Relaxed structures from a DFT study of CH3 adsorbed on Si-terminated IrSi(011) (axes b < a < c)

They can include metastable forms and reference structures, such as a clean host or a free molecule. Learned potentials proposed many of the starting structures, and made any amorphous part.

A slab (CH3Ir48Si48), relaxed in rev-vdW-DF2 with the first 48 atoms held:
100
Lattice="13.176 0 0 -5.5698 11.9409 0 0 0 22.5" pbc="T T F"
Si 6.923 2.416 6
Si -0.296 2.818 6
Si 2.237 5.401 6
Si 8.194 5.803 6
Si -2.449 8.386 6
Si 3.507 8.788 6
Si 6.04 11.371 6
Si -1.179 11.774 6
Ir 0.398 0.6 6.788
Ir 4.62 2.107 6.788
Ir 8.888 3.585 6.788
Ir -0.066 5.092 6.788
Ir 4.201 6.571 6.788
Ir 8.423 8.078 6.788
Ir -0.485 9.556 6.788
Ir 3.737 11.063 6.788
Ir 6.696 0.194 7.05
Ir 10.963 1.672 7.05
Ir 2.009 3.179 7.05
Ir 6.277 4.657 7.05
Ir -2.677 6.164 7.05
Ir 1.59 7.643 7.05
Ir 5.812 9.15 7.05
Ir -3.096 10.628 7.05
Si 2.703 0.961 7.837
Si 8.66 1.364 7.837
Si 11.193 3.947 7.837
Si 3.973 4.349 7.837
Si 6.506 6.932 7.837
Si -0.713 7.334 7.837
Si 1.82 9.917 7.837
Si 7.777 10.319 7.837
Si 12.434 0.724 8.916
Si 5.215 1.126 8.916
Si 7.747 3.709 8.916
Si 0.528 4.111 8.916
Si 3.061 6.694 8.916
Si 9.018 7.096 8.916
Si -1.625 9.68 8.916
Si 4.331 10.082 8.916
Ir 10.131 0.415 9.704
Ir 1.222 1.894 9.704
Ir 5.444 3.401 9.704
Ir 9.712 4.879 9.704
Ir 0.758 6.386 9.704
Ir 5.025 7.864 9.704
Ir -3.929 9.371 9.704
Ir 0.339 10.849 9.704
Ir 7.521 1.508 9.906
Ir -1.376 2.977 9.911
Ir 2.832 4.488 9.903
Ir 7.116 5.96 9.89
Ir -1.85 7.475 9.912
Ir 2.429 8.946 9.91
Ir 6.642 10.458 9.914
Ir -2.262 11.927 9.906
Si 3.517 2.276 10.729
Si 9.502 2.654 10.735
Si -1.179 5.26 10.745
Si 4.822 5.632 10.72
Si 7.313 8.239 10.748
Si 0.132 8.621 10.742
Si 2.631 11.23 10.737
Si -4.557 11.608 10.751
Si 0.112 2.15 11.887
Si 6.09 2.527 11.932
Si 8.607 5.141 11.875
Si 1.445 5.479 11.876
Si 3.918 8.109 11.888
Si -3.233 8.476 11.887
Si -0.779 11.095 11.879
Si 5.266 11.453 11.885
Ir 2.181 3.267 12.549
Ir 6.299 4.855 12.523
Ir 6.847 0.293 12.568
Ir 10.977 1.859 12.579
Ir -2.523 6.264 12.604
Ir 1.612 7.821 12.58
Ir 5.961 9.236 12.601
Ir -3.084 10.814 12.594
Ir 4.195 1.338 12.755
Ir 8.362 2.89 12.788
Ir -0.487 4.338 12.805
Ir 3.678 5.832 12.755
Ir 8.003 7.323 12.811
Ir -0.993 8.858 12.806
Ir 3.318 10.307 12.8
Ir 7.494 11.854 12.816
Si 9.095 0.655 13.397
Si 1.876 1.078 13.426
Si 10.344 4.045 13.412
Si -0.267 6.62 13.413
Si 5.655 6.995 13.412
Si 8.214 9.606 13.41
Si 0.987 10.02 13.405
Si 4.408 3.631 13.653
C 4.655 3.533 15.52
H 5.632 3.073 15.735
H 3.865 2.922 15.981
H 4.637 4.541 15.961

A slab (CH3Ir48Si48), relaxed in rev-vdW-DF2 with the first 48 atoms held:
100
Lattice="13.176 0 0 -5.5698 11.9409 0 0 0 22.5" pbc="T T F"
Si 6.923 2.416 6
Si -0.296 2.818 6
Si 2.237 5.401 6
Si 8.194 5.803 6
Si -2.449 8.386 6
Si 3.507 8.788 6
Si 6.04 11.371 6
Si -1.179 11.774 6
Ir 0.398 0.6 6.788
Ir 4.62 2.107 6.788
Ir 8.888 3.585 6.788
Ir -0.066 5.092 6.788
Ir 4.201 6.571 6.788
Ir 8.423 8.078 6.788
Ir -0.485 9.556 6.788
Ir 3.737 11.063 6.788
Ir 6.696 0.194 7.05
Ir 10.963 1.672 7.05
Ir 2.009 3.179 7.05
Ir 6.277 4.657 7.05
Ir -2.677 6.164 7.05
Ir 1.59 7.643 7.05
Ir 5.812 9.15 7.05
Ir -3.096 10.628 7.05
Si 2.703 0.961 7.837
Si 8.66 1.364 7.837
Si 11.193 3.947 7.837
Si 3.973 4.349 7.837
Si 6.506 6.932 7.837
Si -0.713 7.334 7.837
Si 1.82 9.917 7.837
Si 7.777 10.319 7.837
Si 12.434 0.724 8.916
Si 5.215 1.126 8.916
Si 7.747 3.709 8.916
Si 0.528 4.111 8.916
Si 3.061 6.694 8.916
Si 9.018 7.096 8.916
Si -1.625 9.68 8.916
Si 4.331 10.082 8.916
Ir 10.131 0.415 9.704
Ir 1.222 1.894 9.704
Ir 5.444 3.401 9.704
Ir 9.712 4.879 9.704
Ir 0.758 6.386 9.704
Ir 5.025 7.864 9.704
Ir -3.929 9.371 9.704
Ir 0.339 10.849 9.704
Ir 7.525 1.502 9.914
Ir -1.379 2.971 9.906
Ir 2.835 4.493 9.906
Ir 7.114 5.962 9.911
Ir -1.855 7.474 9.903
Ir 2.429 8.945 9.89
Ir 6.64 10.46 9.912
Ir -2.258 11.931 9.91
Si 3.515 2.274 10.737
Si -1.17 5.262 10.729
Si 4.815 5.639 10.735
Si 7.31 8.245 10.745
Si 0.136 8.617 10.72
Si 2.627 11.224 10.748
Si -4.554 11.606 10.743
Si 9.502 2.653 10.752
Si 0.105 2.138 11.879
Si 6.15 2.498 11.885
Si 8.602 5.136 11.887
Si 1.404 5.512 11.932
Si 3.92 8.127 11.875
Si -3.241 8.464 11.876
Si -0.769 11.095 11.888
Si 5.257 11.461 11.888
Ir -2.506 6.252 12.549
Ir 1.612 7.84 12.524
Ir 6.844 0.281 12.6
Ir 10.975 1.858 12.594
Ir 2.161 3.278 12.567
Ir 6.29 4.844 12.579
Ir 5.967 9.249 12.603
Ir -3.074 10.807 12.58
Ir 4.202 1.352 12.8
Ir 8.377 2.899 12.816
Ir -0.491 4.323 12.753
Ir 3.676 5.875 12.789
Ir 8.003 7.323 12.806
Ir -1.009 8.818 12.756
Ir 3.317 10.309 12.811
Ir 7.497 11.844 12.807
Si 9.097 0.65 13.41
Si 1.87 1.065 13.405
Si 4.409 3.64 13.397
Si 10.366 4.064 13.427
Si 5.657 7.03 13.413
Si 8.223 9.606 13.414
Si 0.969 9.981 13.411
Si -0.279 6.615 13.653
C -0.03 6.514 15.52
H 0.936 6.03 15.733
H -0.833 5.924 15.985
H -0.02 7.523 15.959
